Relaxed structures from a DFT study of an O vacancy holding one H in amorphous In-Ga-Zn oxide (In:Ga:Zn = 4:1:1)

They can include metastable forms and reference structures, such as a clean host or a free molecule. Learned potentials proposed many of the starting structures, and made any amorphous part.

A periodic cell (Ga12HIn48O101Zn12, charge +1), relaxed in r2SCAN:
174
Lattice="13.239 0 0 0 13.239 0 0 0 13.239" pbc="T T T"
O 6.99 5.306 0.165
O 4.036 9.894 0.325
O 10.666 10.988 0.281
O 5.985 7.875 0.441
O 11.119 5.049 0.489
O 9.14 7.38 0.564
O 1.659 2.03 0.675
O 3.877 0.035 0.778
In 0.619 3.967 0.807
O 6.784 11.453 0.833
In 3.858 7.806 0.943
O 11.76 8.391 0.901
Zn 8.61 1.973 1.037
O 8.893 0.013 1.087
In 5.275 4.5 1.072
O 0.343 6.099 1.148
Ga 11.733 6.616 1.134
In 4.735 11.515 1.311
In 13.019 0.94 1.363
In 0.13 9.555 1.506
O 6.882 2.656 1.758
O 3.629 5.782 1.843
In 7.462 6.993 1.819
O 4.321 2.844 2.092
O 8.908 5.213 2.109
In 2.831 1.121 2.232
O 12.548 2.864 2.179
In 10.738 11.65 2.21
Ga 7.739 12.275 2.192
O 1.638 8.402 2.284
O 1.201 13.033 2.396
In 10.762 4.191 2.477
O 11.59 0.17 2.685
O 9.423 2.545 2.833
O 6.19 5.494 2.85
Ga 5.795 1.71 2.927
O 11.557 6.142 2.99
O 4.236 8.244 3.004
O 12.438 10.682 2.966
O 8.946 11.156 3.003
O 1.22 4.519 3.138
Zn 3.045 3.861 3.158
In 0.899 6.568 3.191
In 7.725 4.031 3.325
O 7.383 8.5 3.342
O 4.722 11.002 3.279
O 6.805 0.01 3.448
O 4.395 0.602 3.623
In 4.441 6.275 3.855
In 10.787 1.523 4.088
O 2.23 2.157 4.081
In 2.562 9.045 4.111
In 0.253 12.453 4.141
In 0.191 3.079 4.272
In 5.602 9.203 4.278
O 6.628 2.474 4.519
Ga 11.221 7.179 4.45
O 12.987 7.783 4.474
In 8.54 9.783 4.507
Ga 5.473 12.194 4.467
O 11.265 3.653 4.579
O 10.444 8.858 4.657
O 3.967 4.424 4.766
O 2.409 6.92 4.776
O 1.263 10.497 4.795
O 12.737 1.19 4.894
O 8.255 5.127 5.046
In 12.489 9.748 5.02
Ga 3.278 0.862 5.139
O 9.606 0.285 5.224
O 6.684 10.842 5.158
O 5.434 7.312 5.403
Zn 5.376 3.427 5.618
O 3.853 9.7 5.628
O 12.119 11.708 5.611
O 1.796 13.067 5.571
In 7.851 1.192 5.704
O 4.364 12.629 5.921
O 10.747 6.601 6.148
Zn 2.767 3.588 6.191
In 9.928 4.606 6.167
Zn 2.623 11.229 6.239
O 4.061 2.07 6.379
O 0.858 3.159 6.393
In 7.047 6.262 6.356
O 9.115 10.595 6.416
Ga 2.155 6.511 6.588
O 7.914 8.138 6.654
In 10.434 12.22 6.691
In 0.554 0.994 6.808
O 8.818 2.734 6.816
O 0.424 5.917 6.904
Zn 4.547 8.399 6.988
In 9.905 8.656 7.017
O 6.091 4.374 7.092
O 12.09 9.016 7.054
Zn 7.21 11.075 7.129
O 6.922 13.181 7.082
O 3.02 5.079 7.367
Zn 12.311 7.119 7.372
O 11.399 3.915 7.547
Ga 13.205 4.276 7.621
O 2.708 7.913 7.624
In 4.928 0.592 7.661
O 11.999 0.717 7.743
O 1.55 11.32 7.896
O 8.652 5.36 7.951
O 5.742 9.771 7.962
In 10.446 2.164 8.133
O 5.646 6.939 8.097
O 9.591 0.193 8.296
O 2.007 1.119 8.303
In 7.52 3.603 8.497
In 4.704 5.135 8.536
In 13.047 10.382 8.453
O 11.01 11.049 8.509
In 7.056 8.322 8.795
O 6.212 1.813 8.94
O 9.157 8.436 9.081
O 7.71 11.29 9.12
O 4.207 12.591 9.106
O 11.553 6.901 9.16
In 7.761 0.247 9.277
O 0.504 4.014 9.345
Zn 1.922 2.663 9.467
In 2.026 12.606 9.528
In 11.364 12.951 9.525
O 8.919 2.485 9.644
In 9.702 6.076 9.598
In 5.018 10.762 9.616
In 2.404 8.034 9.66
O 0.452 8.782 9.716
O 3.509 3.767 9.945
O 6.166 4.516 9.999
In 9.463 10.353 9.971
O 13.129 11.917 10.125
H 2.895 6.339 10.205
O 3.279 9.759 10.21
O 11.384 1.657 10.479
Zn 5.261 2.774 10.465
Ga 12.229 7.983 10.503
O 10.713 4.476 10.613
O 6.264 8.154 10.774
O 1.368 1.44 10.928
In 12.727 4.728 11.042
Ga 9.994 2.845 11.129
O 10.288 12.042 11.078
O 8.499 6.082 11.239
O 11.166 9.338 11.189
Ga 3.112 4.928 11.338
O 7.575 0.189 11.363
O 5.559 11.214 11.543
O 2.539 12.197 11.51
Ga 12.901 1.573 11.595
In 6.406 6.169 11.572
O 4.655 1.464 11.666
O 12.716 6.718 11.719
Zn 5.691 13.128 11.676
O 8.426 10.077 12.007
In 12.222 11.374 12.024
In 2.545 10.202 12.139
O 1.528 4.883 12.197
O 4.564 5.261 12.335
In 2.799 0.838 12.371
O 12.669 3.163 12.456
O 2.541 7.994 12.469
In 6.383 9.526 12.463
In 8.724 12.15 12.536
O 12.568 0.16 12.75
O 9.236 3.019 12.765
Zn 1.126 6.834 12.752
O 0.585 10.395 12.946
In 10.03 9.009 13.006
In 9.099 5.195 13.089

A periodic cell (Ga12HIn48O101Zn12, charge +1), relaxed in HSE06:
174
Lattice="13.239 0 0 0 13.239 0 0 0 13.239" pbc="T T T"
O 6.948 5.466 0.196
O 10.661 11.002 0.289
O 11.088 5.092 0.491
O 8.986 7.481 0.473
O 5.886 8.156 0.587
O 3.538 10.025 0.643
O 1.673 2.023 0.686
O 3.855 0.015 0.762
In 0.654 3.935 0.799
O 6.738 11.728 0.785
O 11.766 8.368 0.909
Zn 8.637 2.02 1.027
In 3.772 7.934 1.017
O 8.947 0.059 1.088
In 5.243 4.589 1.082
O 0.39 6.048 1.14
Ga 11.821 6.597 1.124
In 4.731 11.485 1.289
In 13.038 0.941 1.39
In 0.139 9.56 1.502
O 6.905 2.692 1.764
O 3.651 5.874 1.828
In 7.388 7.098 1.803
O 4.336 2.901 2.081
O 8.925 5.275 2.118
In 2.856 1.116 2.212
O 12.565 2.877 2.174
In 10.734 11.667 2.214
Ga 7.738 12.38 2.188
O 1.565 8.363 2.342
O 1.208 13.056 2.428
In 10.773 4.219 2.475
O 11.588 0.18 2.678
O 9.447 2.589 2.824
Ga 5.8 1.78 2.931
O 6.189 5.552 2.852
O 12.428 10.682 2.944
O 11.62 6.149 2.993
O 8.916 11.187 2.954
O 4.178 8.277 3.082
Zn 3.048 3.84 3.193
O 1.233 4.523 3.176
In 0.857 6.547 3.231
In 7.726 4.091 3.302
O 4.899 11.033 3.255
O 7.368 8.524 3.38
O 6.886 0.076 3.542
O 4.43 0.637 3.582
In 4.426 6.298 3.862
In 10.8 1.541 4.066
O 2.247 2.145 4.073
In 0.262 12.447 4.148
In 2.504 9.003 4.175
In 0.195 3.076 4.262
In 5.584 9.227 4.3
Ga 11.212 7.19 4.444
O 6.641 2.533 4.505
O 12.973 7.785 4.525
In 8.543 9.83 4.475
Ga 5.56 12.209 4.481
O 11.276 3.659 4.563
O 10.424 8.861 4.619
O 3.973 4.446 4.773
O 2.381 6.902 4.811
O 1.23 10.488 4.798
O 12.748 1.196 4.874
In 12.452 9.756 5.01
Ga 3.298 0.848 5.112
O 8.25 5.131 5.051
O 9.642 0.323 5.229
O 6.703 10.82 5.208
O 5.426 7.32 5.414
In 7.856 1.19 5.629
Zn 5.366 3.423 5.619
O 3.827 9.708 5.642
O 12.092 11.716 5.572
O 1.804 13.071 5.576
O 4.391 12.642 5.87
O 10.727 6.601 6.129
Zn 2.766 3.563 6.191
In 9.92 4.605 6.155
Zn 2.594 11.223 6.241
In 7.031 6.256 6.343
O 4.064 2.047 6.377
O 0.848 3.161 6.38
O 9.14 10.591 6.394
Ga 2.151 6.488 6.621
O 7.908 8.101 6.699
In 10.434 12.23 6.686
In 0.537 1.004 6.785
O 8.812 2.721 6.786
O 0.419 5.921 6.953
Zn 4.546 8.401 7.008
In 9.88 8.658 7.017
O 12.047 9.028 7.046
O 6.946 13.187 7.014
O 6.101 4.361 7.085
Zn 7.233 11.069 7.152
O 3.022 5.049 7.37
Zn 12.287 7.127 7.356
O 11.392 3.897 7.516
In 4.977 0.549 7.615
Ga 13.192 4.266 7.617
O 11.989 0.734 7.732
O 2.727 7.873 7.658
O 1.515 11.284 7.896
O 8.666 5.324 7.951
O 5.735 9.745 8.044
In 10.426 2.159 8.097
O 5.656 6.895 8.105
O 9.598 0.195 8.3
O 1.926 1.098 8.316
In 7.532 3.565 8.457
In 4.709 5.099 8.512
In 13.021 10.365 8.464
O 11.019 11.078 8.503
In 7.064 8.281 8.783
O 6.239 1.757 8.91
O 4.166 12.545 9.004
O 11.514 6.927 9.15
O 9.142 8.488 9.077
O 7.734 11.316 9.112
In 7.777 0.235 9.282
O 0.505 4.003 9.332
Zn 1.9 2.639 9.477
In 1.999 12.588 9.489
In 11.376 12.974 9.518
O 8.941 2.494 9.629
In 9.737 5.995 9.582
In 4.941 10.765 9.644
In 2.386 8.007 9.679
O 0.438 8.755 9.69
O 3.526 3.711 9.921
O 6.166 4.429 9.95
In 9.481 10.375 9.956
O 13.115 11.922 10.123
H 2.924 6.32 10.216
O 3.255 9.717 10.245
Zn 5.255 2.665 10.434
O 11.384 1.633 10.53
O 10.792 4.437 10.545
Ga 12.223 7.967 10.504
O 6.349 7.991 10.774
O 1.373 1.462 10.977
In 12.77 4.708 11.04
Ga 10.005 2.871 11.121
O 10.316 12.041 11.073
O 8.527 5.924 11.207
O 11.165 9.318 11.194
Ga 3.143 4.856 11.321
O 7.598 0.131 11.359
O 2.528 12.179 11.45
In 6.445 5.988 11.463
O 4.693 1.34 11.642
Ga 12.903 1.573 11.631
O 5.499 11.071 11.607
O 12.771 6.695 11.685
Zn 5.772 13.017 11.85
O 8.467 10.114 11.999
In 12.215 11.402 12.022
In 2.484 10.21 12.142
O 1.569 4.844 12.187
In 2.823 0.794 12.344
O 4.621 5.116 12.288
In 6.527 9.4 12.335
O 12.68 3.177 12.469
O 2.561 7.991 12.464
In 8.789 12.177 12.556
O 9.218 3.081 12.742
Zn 1.183 6.785 12.736
O 12.588 0.162 12.785
O 0.519 10.366 12.921
In 10.067 9.023 13.012
In 9.066 5.254 13.145

A periodic cell (Ga12HIn48O101Zn12, charge +1), relaxed in r2SCAN:
174
Lattice="13.239 0 0 0 13.239 0 0 0 13.239" pbc="T T T"
O 5.616 7.827 0.269
O 10.727 11.004 0.327
O 10.884 5.043 0.404
Ga 12.105 6.351 0.426
O 8.297 8.271 0.467
O 3.377 9.969 0.72
O 3.954 0.037 0.827
O 1.701 2.12 0.823
O 11.701 8.11 0.764
O 0.608 5.861 0.919
In 3.568 7.866 0.968
O 6.783 11.247 0.957
O 8.807 0.001 1.115
Zn 8.529 1.946 1.096
In 2.033 4.243 1.071
In 5.237 4.278 1.073
In 4.709 11.4 1.229
In 0.019 9.377 1.44
In 13.036 1.09 1.453
O 6.798 2.685 1.77
O 3.456 5.742 1.783
In 7.175 7.073 1.766
O 8.706 5.417 1.918
Ga 7.722 12.178 2.232
In 2.848 0.975 2.307
O 4.261 2.779 2.308
O 1.509 8.208 2.267
In 10.747 11.568 2.308
O 12.309 2.766 2.445
In 10.768 4.324 2.42
O 1.15 13.009 2.382
O 11.605 0.099 2.706
O 9.37 2.729 2.781
O 6.035 5.463 2.773
O 12.413 10.508 2.946
Ga 5.797 1.676 3.006
O 11.774 6.058 3.029
O 4.116 8.163 3.026
O 8.942 11.11 3.089
O 1.359 4.425 3.225
In 0.742 6.429 3.188
In 7.692 4.137 3.294
O 4.742 10.99 3.262
O 7.214 8.457 3.372
O 6.844 0.007 3.476
O 4.426 0.536 3.73
Zn 3.112 3.576 3.653
In 4.326 6.222 3.895
In 10.821 1.611 3.973
In 2.412 8.901 4.139
In 0.226 12.442 4.141
O 2.179 1.96 4.161
In 0.159 3.049 4.318
In 5.464 9.192 4.307
O 6.644 2.503 4.532
Ga 11.28 7.105 4.462
In 8.455 9.659 4.53
Ga 5.467 12.163 4.476
O 13.023 7.757 4.557
O 10.427 8.77 4.649
O 11.201 3.693 4.676
O 1.227 10.456 4.78
O 2.352 6.83 4.873
O 12.726 1.16 4.961
O 4.04 4.443 5.007
O 8.23 5.178 5.027
In 12.473 9.704 5.042
O 9.678 0.381 5.205
Ga 3.291 0.754 5.24
O 6.646 10.799 5.179
O 5.356 7.281 5.428
O 12.077 11.666 5.556
O 1.792 12.957 5.613
In 7.872 1.179 5.661
O 3.74 9.591 5.65
Zn 5.451 3.362 5.767
O 4.379 12.542 5.998
In 9.893 4.612 6.194
O 10.776 6.576 6.187
Zn 2.594 11.128 6.247
O 0.933 3.107 6.402
In 6.997 6.279 6.368
O 9.128 10.578 6.388
O 4.084 1.989 6.451
Zn 2.869 3.53 6.523
O 7.943 8.174 6.532
In 10.419 12.196 6.637
Ga 2.184 6.495 6.731
In 0.619 0.94 6.84
O 8.775 2.749 6.813
In 9.949 8.631 6.929
O 0.433 5.887 6.96
Zn 4.527 8.391 7.071
O 12.118 8.946 7.128
Zn 7.185 11.089 7.105
O 6.972 13.165 7.067
O 6.069 4.41 7.192
Ga 13.205 4.207 7.548
O 3.038 5.082 7.548
Zn 12.3 7.05 7.473
O 11.381 3.931 7.634
In 4.959 0.477 7.745
O 12.081 0.808 7.809
O 2.807 7.789 7.9
O 1.556 11.248 7.916
In 10.421 2.126 8.039
O 8.648 5.365 7.972
O 5.693 9.827 7.972
O 5.825 6.981 8.113
O 9.66 0.135 8.263
O 2.063 1.002 8.384
In 7.494 3.592 8.526
O 11.105 11.047 8.509
In 13.117 10.264 8.573
In 4.739 5.27 8.731
In 7.151 8.48 8.675
O 6.223 1.764 8.936
O 9.255 8.388 9.003
O 7.781 11.212 9.084
In 7.797 0.214 9.231
O 0.483 3.911 9.279
O 11.626 6.633 9.342
O 4.386 12.453 9.258
Zn 1.996 2.605 9.487
In 2.199 12.429 9.55
In 11.488 12.961 9.485
O 8.883 2.343 9.58
In 9.519 6.213 9.647
O 0.53 8.606 9.78
In 9.579 10.364 9.935
In 5.152 10.557 9.862
O 3.56 3.672 9.954
In 2.65 7.934 10.007
O 6.261 4.483 10.097
O 13.21 11.899 10.179
O 3.194 9.893 10.253
O 11.382 1.732 10.531
Zn 5.301 2.742 10.494
In 12.36 4.806 10.529
O 4.129 6.337 10.584
Ga 12.283 7.928 10.585
O 10.356 4.483 10.702
O 6.354 8.508 10.683
O 1.425 1.64 11.091
Ga 9.839 2.735 11.097
O 10.447 12.12 11.082
O 11.127 9.211 11.158
O 7.605 0.099 11.311
Ga 3.068 4.865 11.32
O 8.419 6.389 11.381
In 6.227 6.465 11.451
Ga 12.919 1.677 11.581
O 2.479 12.316 11.609
O 4.778 1.362 11.654
Zn 5.723 12.987 11.666
O 12.682 6.547 11.795
O 8.592 10.259 11.867
O 5.474 11.079 11.868
H 0.671 3.607 12.139
In 12.279 11.572 12.116
O 12.948 3.488 12.179
In 2.425 10.307 12.178
Zn 1.39 6.357 12.302
O 2.373 8.007 12.29
In 2.915 0.971 12.428
In 8.883 12.24 12.516
In 6.762 9.475 12.646
O 9.072 2.921 12.733
O 12.54 0.374 12.819
O 3.654 3.986 12.882
In 8.827 5.051 12.992
In 10.041 9.041 13.011
O 0.459 10.361 12.952
O 6.655 5.254 13.131

A periodic cell (Ga12HIn48O101Zn12, charge +1), relaxed in HSE06:
174
Lattice="13.239 0 0 0 13.239 0 0 0 13.239" pbc="T T T"
O 10.735 11.013 0.325
O 10.876 5.068 0.431
Ga 12.104 6.366 0.44
O 8.33 8.232 0.43
O 5.627 7.977 0.477
O 3.338 9.993 0.718
O 1.705 2.14 0.835
O 11.713 8.125 0.77
O 3.888 13.228 0.831
O 0.602 5.862 0.935
O 6.721 11.295 0.925
In 3.579 7.905 1.018
O 8.775 0.022 1.058
Zn 8.529 1.975 1.075
In 2.043 4.263 1.078
In 5.235 4.33 1.091
In 4.676 11.378 1.285
In 0.026 9.385 1.444
In 13.04 1.101 1.466
O 6.803 2.719 1.784
O 3.45 5.763 1.816
In 7.172 7.138 1.791
O 8.682 5.456 1.928
Ga 7.704 12.204 2.176
In 2.846 1.002 2.298
O 4.272 2.795 2.301
O 1.492 8.222 2.302
In 10.761 11.583 2.297
O 12.318 2.775 2.442
In 10.788 4.327 2.427
O 1.142 13.047 2.416
O 11.568 0.131 2.669
O 9.378 2.76 2.764
O 6.035 5.492 2.782
O 12.411 10.518 2.935
Ga 5.802 1.695 3.009
O 11.771 6.061 3.046
O 8.936 11.134 3.025
O 4.086 8.18 3.088
O 1.35 4.441 3.232
In 0.734 6.44 3.197
In 7.691 4.164 3.287
O 4.742 10.98 3.294
O 6.827 0.007 3.441
O 7.224 8.486 3.413
Zn 3.111 3.59 3.635
O 4.419 0.55 3.707
In 4.33 6.236 3.914
In 10.815 1.62 3.959
O 2.187 1.976 4.166
In 2.396 8.888 4.193
In 0.243 12.442 4.159
In 0.157 3.05 4.301
In 5.463 9.195 4.343
O 6.654 2.496 4.539
Ga 11.27 7.118 4.464
In 8.472 9.721 4.492
Ga 5.484 12.172 4.467
O 13.01 7.768 4.561
O 10.412 8.776 4.642
O 11.192 3.686 4.66
O 1.212 10.451 4.794
O 12.726 1.164 4.934
O 2.341 6.83 4.902
O 4.042 4.447 4.994
O 8.211 5.165 5.044
In 12.454 9.712 5.034
O 9.68 0.402 5.202
Ga 3.293 0.753 5.225
O 6.654 10.802 5.184
O 5.366 7.279 5.445
O 12.051 11.672 5.515
O 1.788 12.973 5.63
In 7.889 1.198 5.671
O 3.734 9.588 5.686
Zn 5.447 3.367 5.759
O 4.393 12.559 5.969
In 9.889 4.609 6.179
O 10.758 6.579 6.178
Zn 2.574 11.128 6.266
O 4.081 1.982 6.447
O 0.906 3.123 6.378
In 7.002 6.281 6.389
O 9.149 10.585 6.352
Zn 2.849 3.514 6.482
O 7.926 8.166 6.599
In 10.424 12.209 6.631
In 0.585 0.971 6.815
O 8.78 2.75 6.817
Ga 2.18 6.478 6.752
In 9.921 8.636 6.923
O 0.428 5.897 6.985
O 6.986 13.17 7.046
Zn 4.532 8.376 7.096
O 12.088 8.959 7.12
Zn 7.221 11.072 7.107
O 6.074 4.396 7.197
Ga 13.192 4.215 7.541
O 3.029 5.046 7.537
Zn 12.286 7.064 7.46
O 11.379 3.913 7.585
In 4.992 0.476 7.701
O 12.059 0.803 7.793
O 2.824 7.745 7.929
O 1.528 11.229 7.933
In 10.42 2.134 8.038
O 8.659 5.345 7.98
O 5.714 9.802 8.027
O 5.832 6.946 8.135
O 9.663 0.147 8.248
O 1.965 1.028 8.384
In 7.504 3.582 8.517
O 11.108 11.055 8.506
In 13.099 10.254 8.583
In 4.718 5.24 8.707
In 7.148 8.442 8.727
O 6.239 1.735 8.926
O 9.263 8.382 9.009
O 7.838 11.231 9.055
In 7.818 0.204 9.223
O 4.289 12.467 9.15
O 0.472 3.911 9.265
O 11.657 6.64 9.345
Zn 1.967 2.61 9.508
In 2.127 12.477 9.521
In 11.475 12.96 9.477
O 8.898 2.356 9.574
In 9.582 6.176 9.624
O 0.531 8.618 9.793
In 5.061 10.632 9.804
In 9.589 10.348 9.937
O 3.561 3.636 9.967
In 2.667 7.898 10.025
O 6.247 4.442 10.07
O 13.189 11.917 10.18
O 3.206 9.836 10.275
Zn 5.277 2.671 10.471
O 11.38 1.69 10.558
O 10.451 4.447 10.621
In 12.429 4.824 10.56
O 4.119 6.295 10.553
Ga 12.288 7.932 10.591
O 6.43 8.337 10.737
O 1.429 1.611 11.112
Ga 9.863 2.759 11.087
O 10.464 12.099 11.077
O 11.115 9.193 11.163
O 7.641 0.104 11.293
Ga 3.075 4.849 11.32
In 6.307 6.302 11.313
O 8.47 6.252 11.339
Ga 12.92 1.658 11.591
O 2.484 12.276 11.554
O 4.786 1.304 11.675
Zn 5.792 12.959 11.73
O 12.683 6.559 11.81
O 5.544 11.041 11.763
O 8.593 10.261 11.872
In 12.288 11.586 12.121
O 12.955 3.465 12.182
H 0.675 3.572 12.194
In 2.408 10.286 12.166
Zn 1.394 6.371 12.333
O 2.403 7.997 12.314
In 2.917 0.901 12.413
In 8.903 12.236 12.489
In 6.762 9.42 12.606
O 9.078 2.965 12.713
O 12.571 0.364 12.841
O 3.665 4.036 12.909
In 8.813 5.072 13.045
In 10.052 9.058 13.018
O 0.451 10.358 12.95
O 6.628 5.301 13.119
